Relaxed surfaces of MnMoO4 (C2/m)

Miller indices refer to the conventional cell with roughly a = 10.5 Å, b = 9.5 Å, c = 7.1 Å, beta = 106.3°. A slab's termination, or an adsorbate's site, needn't be the most stable one. Unless it was free, the lattice is the bulk crystal's, which may come from another functional.

A (001) slab with Mn4O4 beyond the crystal's formula (20 Mn, 16 Mo and 68 O atoms), relaxed in r2SCAN:
104
Lattice="9.475 0 0 0 10.4758 0 0 0 28.7693" pbc="T T F"
O 5.641 1.418 7.284
O 8.57 6.656 7.284
O 8.057 3.84 7.524
O 1.287 4.786 7.502
O 6.155 9.078 7.523
O 3.45 10.024 7.501
Mn 6.191 3.235 7.782
Mn 8.021 8.473 7.782
Mo 9.107 5.154 8.047
Mo 5.105 10.392 8.046
Mn 3.093 4.699 8.115
O 4.968 4.701 8.1
Mn 1.644 9.937 8.115
O 9.244 9.938 8.1
O 3.315 3.09 9.65
O 1.423 8.328 9.65
O 5.132 0.088 9.809
O 9.08 5.326 9.809
O 1.583 0.785 9.864
O 6.285 3.03 9.86
O 3.155 6.023 9.864
O 7.927 8.268 9.86
Mn 4.982 4.715 10.154
Mn 9.231 9.953 10.154
O 8.356 1.232 10.586
O 5.856 6.47 10.585
Mo 2.34 2.127 10.776
Mo 2.397 7.365 10.776
Mo 7.152 2.301 11.252
Mo 7.06 7.538 11.252
O 1.193 3.262 11.442
O 3.544 8.5 11.442
Mn 9.458 4.993 11.841
Mn 4.755 10.231 11.841
O 3.295 1.349 12.108
O 7.982 3.575 12.115
O 4.982 3.97 12.07
O 1.442 6.587 12.108
O 6.23 8.812 12.115
O 9.23 9.208 12.07
O 6.201 1.289 12.405
O 8.011 6.527 12.405
Mo 4.698 4.179 13.798
Mo 0.039 9.416 13.798
O 3.091 4.853 13.956
O 1.647 10.091 13.956
O 0.021 4.97 14.128
O 4.717 10.208 14.128
Mn 2.989 1.181 14.269
O 1.222 2.304 14.335
Mn 1.748 6.419 14.269
O 3.515 7.542 14.335
O 5.96 5.212 14.434
O 8.253 10.45 14.434
Mn 6.486 1.097 14.5
Mn 7.727 6.335 14.5
O 4.758 2.546 14.641
O 9.454 7.784 14.641
O 7.828 2.663 14.813
O 6.384 7.901 14.813
Mo 9.436 3.338 14.971
Mo 4.777 8.576 14.971
O 3.274 0.99 16.365
O 1.464 6.228 16.365
O 6.18 0.929 16.661
O 0.245 3.547 16.7
O 3.245 3.942 16.654
O 8.033 6.167 16.661
O 4.493 8.785 16.7
O 1.493 9.18 16.654
Mn 4.72 2.524 16.929
Mn 0.017 7.762 16.929
O 5.931 4.254 17.328
O 8.281 9.492 17.328
Mo 2.415 5.216 17.518
Mo 2.323 10.454 17.518
Mo 7.135 0.151 17.993
Mo 7.078 5.389 17.993
O 1.119 1.047 18.184
O 3.619 6.285 18.184
Mn 0.244 2.801 18.615
Mn 4.493 8.039 18.615
O 7.892 1.494 18.905
O 1.548 4.487 18.909
O 6.32 6.732 18.905
O 3.19 9.725 18.909
O 4.343 2.191 18.96
O 0.395 7.428 18.96
O 8.052 4.426 19.12
O 6.16 9.664 19.12
Mo 4.37 2.362 20.723
O 0.231 2.816 20.669
Mn 7.831 2.818 20.655
Mo 0.368 7.6 20.723
O 4.507 8.054 20.669
Mn 6.382 8.055 20.654
Mn 1.454 4.281 20.987
Mn 3.284 9.519 20.987
O 3.32 3.677 21.246
O 1.418 8.915 21.246
O 6.025 2.731 21.268
O 8.188 7.968 21.268
O 3.834 0.861 21.486
O 0.904 6.099 21.485

A (001) slab with Mn6O4 beyond the crystal's formula (22 Mn, 16 Mo and 68 O atoms, net moment 10 μB), relaxed in r2SCAN:
106
Lattice="9.475 0 0 0 10.4758 0 0 0 33.2167" pbc="T T F"
O 0.64 6.858 9.538
O 3.201 9.463 9.486
O 6.077 0.815 9.645
O 3.804 1.87 9.656
O 7.773 5.14 9.744
O 1.036 4.049 9.752
Mn 5.717 2.778 9.858
Mn 1.422 8.663 9.878
Mn 5.996 6.17 9.977
Mn 2.92 3.597 10.056
O 4.776 4.538 10.107
Mn 7.679 10.358 10.093
O 0.01 9.942 10.239
Mo 4.287 0.161 10.267
Mo 9.461 5.39 10.27
O 6 2.905 11.928
O 4.368 0.108 12.032
O 0.052 5.496 12.035
O 1.544 8.328 11.958
O 3.112 3.249 12.097
O 6.178 6.227 12.097
O 8.12 8.318 12.076
O 7.886 0.807 12.155
Mn 4.722 4.665 12.316
Mn 0.108 9.914 12.305
O 3.437 6.277 12.52
O 1.172 1.19 12.615
Mo 7.066 2.077 13.097
Mo 7.056 7.433 13.133
Mo 2.376 7.444 13.282
Mo 2.257 2.315 13.383
O 8.143 3.307 13.707
O 6.002 8.631 13.835
Mn 9.384 4.998 14.068
O 3.315 8.634 14.148
Mn 4.642 10.217 14.062
O 1.334 3.495 14.279
O 4.765 4.01 14.273
O 0.286 9.253 14.279
O 6.161 1.257 14.421
O 7.937 6.549 14.449
O 1.408 6.503 14.489
O 3.242 1.35 14.555
Mo 4.85 4.183 16.025
Mo 0.011 9.417 16.01
O 7.883 10.087 16.21
O 6.4 4.902 16.378
O 9.432 4.978 16.37
O 4.691 10.209 16.353
Mn 6.484 1.104 16.547
O 3.493 5.162 16.534
O 8.195 2.314 16.565
Mn 1.734 6.298 16.598
Mn 7.741 6.457 16.619
Mn 2.991 1.174 16.67
O 5.982 7.592 16.683
O 1.28 10.441 16.652
O 0.043 7.776 16.846
O 3.075 7.852 16.838
O 4.784 2.546 16.864
O 1.592 2.667 17.007
Mo 9.464 3.338 17.206
Mo 4.625 8.571 17.191
O 6.233 0.929 18.661
O 8.067 6.252 18.728
O 3.314 1.022 18.796
O 1.538 6.205 18.768
O 9.189 3.501 18.938
O 4.71 8.744 18.944
O 8.141 9.259 18.938
O 6.16 4.12 19.069
Mn 0.091 7.756 19.149
Mn 4.833 2.538 19.155
O 3.473 4.124 19.382
O 1.332 9.447 19.509
Mo 7.218 10.44 19.834
Mo 7.099 5.311 19.935
Mo 2.409 0.201 20.119
Mo 2.419 5.322 20.083
O 8.303 1.088 20.602
O 6.038 6.478 20.697
Mn 9.367 2.84 20.911
Mn 4.753 8.09 20.901
O 1.589 1.471 21.062
O 1.355 4.436 21.14
O 3.297 6.528 21.119
O 6.363 9.506 21.12
O 5.107 2.171 21.184
O 9.423 7.258 21.182
O 7.93 4.426 21.258
O 3.475 9.849 21.288
Mo 0.014 7.364 22.947
Mo 5.188 2.118 22.95
O 9.465 2.813 22.978
Mn 1.796 2.396 23.124
O 4.699 8.216 23.11
Mn 3.479 6.584 23.239
Mn 6.555 9.158 23.161
Mn 8.053 4.092 23.339
Mn 3.758 9.976 23.359
O 1.702 7.614 23.472
O 8.439 8.706 23.465
O 5.671 0.409 23.561
O 3.398 1.463 23.571
O 6.274 3.291 23.731
O 8.835 5.896 23.678

A (001) slab (12 Mn, 12 Mo and 48 O atoms), relaxed in r2SCAN:
72
Lattice="9.475 0 0 0 10.4758 0 0 0 26.2165" pbc="T T F"
O 0 0.574 7.348
O 4.737 5.812 7.348
Mo 0 0.976 8.99
Mo 4.737 6.214 8.99
O 1.488 1.879 9.351
O 7.987 1.879 9.351
O 3.249 7.117 9.351
O 6.226 7.117 9.351
O 4.737 1.878 9.565
O 0 7.116 9.565
O 1.469 4.609 9.693
O 8.006 4.609 9.693
O 3.268 9.847 9.693
O 6.207 9.847 9.693
Mn 2.99 3.179 9.79
Mn 6.485 3.179 9.79
Mn 1.748 8.417 9.79
Mn 7.727 8.417 9.79
O 4.737 4.584 9.931
O 0 9.822 9.931
Mo 4.737 0.182 10.218
Mo 0 5.42 10.217
O 3.283 3.071 11.858
O 6.192 3.071 11.858
O 1.454 8.309 11.858
O 8.021 8.309 11.858
O 4.737 0.235 11.989
O 0 5.473 11.989
Mn 4.737 4.643 12.205
Mn 0 9.881 12.204
O 1.366 0.975 12.295
O 8.109 0.975 12.295
O 3.372 6.213 12.295
O 6.103 6.213 12.295
Mo 2.349 2.164 13.108
Mo 7.126 2.164 13.108
Mo 2.388 7.402 13.108
Mo 7.087 7.402 13.108
O 1.366 3.353 13.922
O 8.109 3.353 13.922
O 3.372 8.591 13.922
O 6.103 8.591 13.922
Mn 0 4.923 14.012
Mn 4.737 10.161 14.012
O 4.737 4.093 14.228
O 0 9.33 14.228
O 3.283 1.257 14.358
O 6.192 1.257 14.358
O 1.454 6.495 14.358
O 8.021 6.495 14.358
Mo 4.737 4.146 15.999
Mo 0 9.384 15.999
O 0 4.982 16.285
O 4.737 10.22 16.285
Mn 2.99 1.149 16.426
Mn 6.485 1.149 16.426
Mn 1.748 6.387 16.426
Mn 7.727 6.387 16.426
O 3.268 4.957 16.524
O 6.207 4.957 16.524
O 1.469 10.195 16.523
O 8.006 10.195 16.523
O 4.737 2.45 16.651
O 0 7.688 16.651
O 1.488 2.449 16.865
O 7.987 2.449 16.865
O 3.249 7.687 16.865
O 6.226 7.687 16.865
Mo 0 3.352 17.226
Mo 4.737 8.59 17.226
O 0 3.754 18.869
O 4.737 8.992 18.869

A (001) slab (12 Mn, 12 Mo and 48 O atoms), relaxed in r2SCAN:
72
Lattice="9.475 0 0 0 10.4758 0 0 0 24.0521" pbc="T T F"
O 3.382 5.036 7.413
O 6.093 5.036 7.413
O 1.355 10.274 7.413
O 8.12 10.274 7.413
Mn 0 1.409 7.707
O 1.389 2.982 7.734
O 8.086 2.982 7.734
Mn 4.737 6.647 7.707
O 3.349 8.22 7.734
O 6.126 8.22 7.734
Mo 2.343 4.213 8.556
Mo 7.132 4.213 8.556
Mo 2.395 9.451 8.556
Mo 7.08 9.451 8.556
O 3.387 0.246 9.274
O 6.088 0.246 9.274
O 1.35 5.484 9.274
O 8.125 5.484 9.274
Mn 4.737 1.759 9.641
Mn 0 6.997 9.641
O 0 0.909 9.71
O 4.737 6.147 9.71
O 3.285 3.317 9.849
O 6.19 3.317 9.849
O 1.452 8.555 9.849
O 8.023 8.555 9.849
Mo 0 1.012 11.452
Mo 4.737 6.249 11.452
O 4.737 1.796 11.799
O 0 7.034 11.799
O 1.456 1.833 11.953
O 8.019 1.833 11.953
Mn 3.003 3.189 12.026
Mn 6.472 3.189 12.026
O 3.281 7.071 11.953
O 6.194 7.071 11.953
Mn 1.735 8.426 12.026
Mn 7.74 8.426 12.026
O 1.456 4.544 12.099
O 8.019 4.544 12.099
O 3.281 9.782 12.099
O 6.194 9.782 12.099
O 4.737 4.581 12.253
O 0 9.819 12.253
Mo 4.737 0.128 12.6
Mo 0 5.366 12.6
O 3.285 3.06 14.203
O 6.19 3.06 14.203
O 1.452 8.298 14.203
O 8.023 8.298 14.203
O 4.737 0.23 14.342
O 0 5.468 14.342
Mn 4.737 4.618 14.411
Mn 0 9.856 14.411
O 1.35 0.894 14.778
O 8.125 0.894 14.778
O 3.387 6.132 14.778
O 6.088 6.132 14.778
Mo 2.343 2.164 15.496
Mo 7.132 2.164 15.496
Mo 2.395 7.402 15.496
Mo 7.08 7.402 15.496
O 1.389 3.395 16.319
O 8.086 3.395 16.319
Mn 0 4.968 16.345
O 3.349 8.633 16.319
O 6.126 8.633 16.319
Mn 4.737 10.206 16.345
O 3.382 1.341 16.639
O 6.093 1.341 16.639
O 1.355 6.579 16.639
O 8.12 6.579 16.639

A (001) slab with Mn4O6 beyond the crystal's formula (20 Mn, 16 Mo and 70 O atoms), relaxed in r2SCAN:
106
Lattice="9.475 0 0 0 10.4758 0 0 0 28.7693" pbc="T T F"
O 3.852 1.532 7.342
O 7.365 2.045 7.315
O 0.561 6.837 7.33
O 1.383 4.113 7.532
O 3.19 9.232 7.512
O 7.969 4.768 7.565
O 6.027 10.084 7.632
Mn 1.27 8.651 7.723
Mn 7.766 0.392 7.804
Mn 3.21 3.386 7.767
Mn 6.49 3.537 7.802
O 4.87 4.405 7.904
O 9.384 10.028 7.983
Mo 0.139 5.276 8.051
Mo 4.33 10.47 8.071
O 6.072 2.953 9.684
O 4.255 0.154 9.823
O 3.193 3.119 9.804
O 0.196 5.398 9.805
O 8.161 8.22 9.835
O 1.459 8.366 9.764
O 7.872 0.808 9.967
Mn 4.725 4.752 10.006
O 6.179 6.177 10.134
Mn 9.461 9.878 10.124
O 3.347 6.273 10.192
O 1.171 1.134 10.348
Mo 7.072 2.106 10.901
Mo 2.352 7.438 11.029
Mo 7.089 7.431 10.969
Mo 2.288 2.247 11.096
O 8.168 3.306 11.523
O 6.071 8.707 11.627
Mn 9.425 4.994 11.86
O 3.346 8.591 11.881
Mn 4.66 10.19 11.864
O 1.388 3.472 11.955
O 4.719 4.015 11.992
O 0.23 9.28 12.089
O 6.14 1.302 12.205
O 3.235 1.293 12.314
O 1.431 6.51 12.275
O 8.018 6.577 12.283
Mo 4.822 4.181 13.744
Mo 9.458 9.432 13.824
O 6.378 4.884 14.104
O 9.447 4.962 14.118
O 7.859 10.1 14.061
O 4.711 10.203 14.158
Mn 6.473 1.128 14.348
O 8.208 2.31 14.317
O 3.484 5.174 14.274
Mn 3.002 1.151 14.421
Mn 1.742 6.329 14.384
Mn 7.733 6.425 14.386
O 5.991 7.581 14.496
O 1.267 10.444 14.453
O 4.764 2.551 14.611
O 1.616 2.654 14.708
O 0.028 7.792 14.652
O 3.097 7.87 14.666
Mo 0.017 3.323 14.945
Mo 4.653 8.574 15.025
O 6.24 0.986 16.455
O 1.457 6.178 16.486
O 8.044 6.244 16.494
O 3.335 0.977 16.564
O 9.245 3.474 16.68
O 4.756 8.739 16.778
O 8.087 9.282 16.814
Mn 4.815 2.565 16.905
O 6.129 4.163 16.889
Mn 0.05 7.761 16.909
O 3.404 4.047 17.142
O 1.307 9.448 17.246
Mo 7.187 0.031 17.674
Mo 7.123 5.316 17.74
Mo 2.386 5.323 17.801
Mo 2.403 0.173 17.869
O 8.304 1.144 18.421
Mn 0.014 2.876 18.646
O 6.128 6.482 18.578
O 3.295 6.578 18.635
O 1.603 1.471 18.802
Mn 4.75 8.002 18.763
O 5.22 2.125 18.946
O 1.314 4.535 18.934
O 8.016 4.388 19.005
O 9.279 7.356 18.964
O 6.282 9.635 18.965
O 3.403 9.801 19.085
Mo 5.145 2.285 20.698
Mo 9.336 7.479 20.718
O 0.091 2.727 20.786
O 4.605 8.349 20.865
Mn 1.709 1.887 20.965
Mn 8.205 4.103 21.046
Mn 2.985 9.217 20.967
Mn 6.265 9.369 21.002
O 3.448 2.67 21.138
O 1.506 7.986 21.204
O 8.092 8.641 21.238
O 6.285 3.523 21.258
O 5.623 0.746 21.427
O 8.914 5.918 21.439
O 2.11 0.234 21.454

A (001) slab with Mn6O6 beyond the crystal's formula (22 Mn, 16 Mo and 70 O atoms, net moment 6 μB), relaxed in r2SCAN:
108
Lattice="9.475 0 0 0 10.4758 0 0 0 33.2167" pbc="T T F"
O 6.476 3.738 8.825
Mn 6.031 2.089 9.539
O 3.379 9.213 9.53
O 3.992 1.697 9.612
O 1.229 6.696 9.563
O 6.111 0.123 9.806
O 1.167 3.864 9.834
O 8.149 5.482 9.933
Mn 3.094 3.401 10.027
Mn 1.571 8.577 9.978
Mn 6.292 4.986 10.056
O 0.234 9.921 10.323
Mn 7.839 9.984 10.336
Mo 4.264 0.004 10.397
O 4.494 4.769 10.355
Mo 0.388 5.368 10.359
O 6.103 2.773 11.723
O 6.291 6.02 11.943
O 8.057 8.315 11.853
O 3.141 3.136 12.109
O 0.521 5.503 12.122
O 1.653 8.325 12.077
O 4.185 0.108 12.164
O 7.97 0.718 12.193
Mn 4.563 4.71 12.371
Mn 0.28 9.923 12.383
O 1.159 1.218 12.763
O 3.633 6.431 12.866
Mo 7.046 7.341 12.925
Mo 7.119 2.065 12.997
Mo 2.308 2.313 13.473
Mo 2.423 7.516 13.492
O 8.172 3.345 13.564
O 5.898 8.478 13.58
Mn 9.463 5 14.067
Mn 4.689 10.213 14.119
O 4.584 3.944 14.265
O 7.967 6.572 14.281
O 0.304 9.194 14.304
O 6.176 1.31 14.35
O 1.41 3.528 14.356
O 3.264 8.75 14.401
O 1.442 6.526 14.643
O 3.255 1.323 14.652
Mo 4.819 4.176 16
Mo 9.452 9.408 16.024
O 7.833 10.065 16.139
O 6.413 4.874 16.167
O 9.449 4.98 16.353
O 4.725 10.204 16.362
Mn 6.503 1.154 16.489
O 8.264 2.298 16.523
Mn 7.722 6.451 16.491
O 3.531 5.196 16.608
O 5.944 7.558 16.609
Mn 2.972 1.125 16.728
Mn 1.753 6.304 16.725
O 1.211 10.457 16.693
O 4.75 2.551 16.855
O 0.026 7.774 16.863
O 3.062 7.881 17.05
O 1.642 2.69 17.078
Mo 0.023 3.346 17.192
Mo 4.656 8.578 17.217
O 6.22 0.956 18.564
O 8.033 6.228 18.574
O 6.211 4.004 18.815
O 3.299 0.968 18.867
O 9.171 3.56 18.912
O 1.508 6.183 18.936
O 8.065 9.226 18.861
O 4.891 8.81 18.951
Mn 4.786 2.541 19.097
Mn 0.012 7.755 19.15
O 3.577 4.277 19.636
Mo 7.052 5.238 19.724
O 1.303 9.41 19.653
Mo 7.167 10.442 19.744
Mo 2.356 0.214 20.22
Mo 2.429 5.413 20.292
O 5.842 6.323 20.351
O 8.316 1.06 20.453
Mn 9.195 2.831 20.833
Mn 4.912 8.044 20.845
O 1.505 1.561 21.024
O 5.29 2.171 21.053
O 7.822 4.43 21.14
O 8.954 7.251 21.094
O 6.334 9.618 21.108
O 3.184 6.735 21.273
O 1.418 4.439 21.363
O 3.372 9.981 21.494
Mo 5.211 2.275 22.82
Mn 1.636 2.771 22.881
O 9.241 2.833 22.894
Mo 9.087 7.386 22.857
O 4.981 7.986 22.862
Mn 7.904 4.177 23.238
Mn 3.183 7.768 23.161
Mn 6.381 9.354 23.19
O 1.326 7.272 23.284
O 3.364 2.156 23.411
O 8.308 8.891 23.383
O 5.483 0.582 23.605
Mn 3.444 0.189 23.678
O 6.095 3.542 23.686
O 8.246 6.058 23.654
O 2.999 9.016 24.391
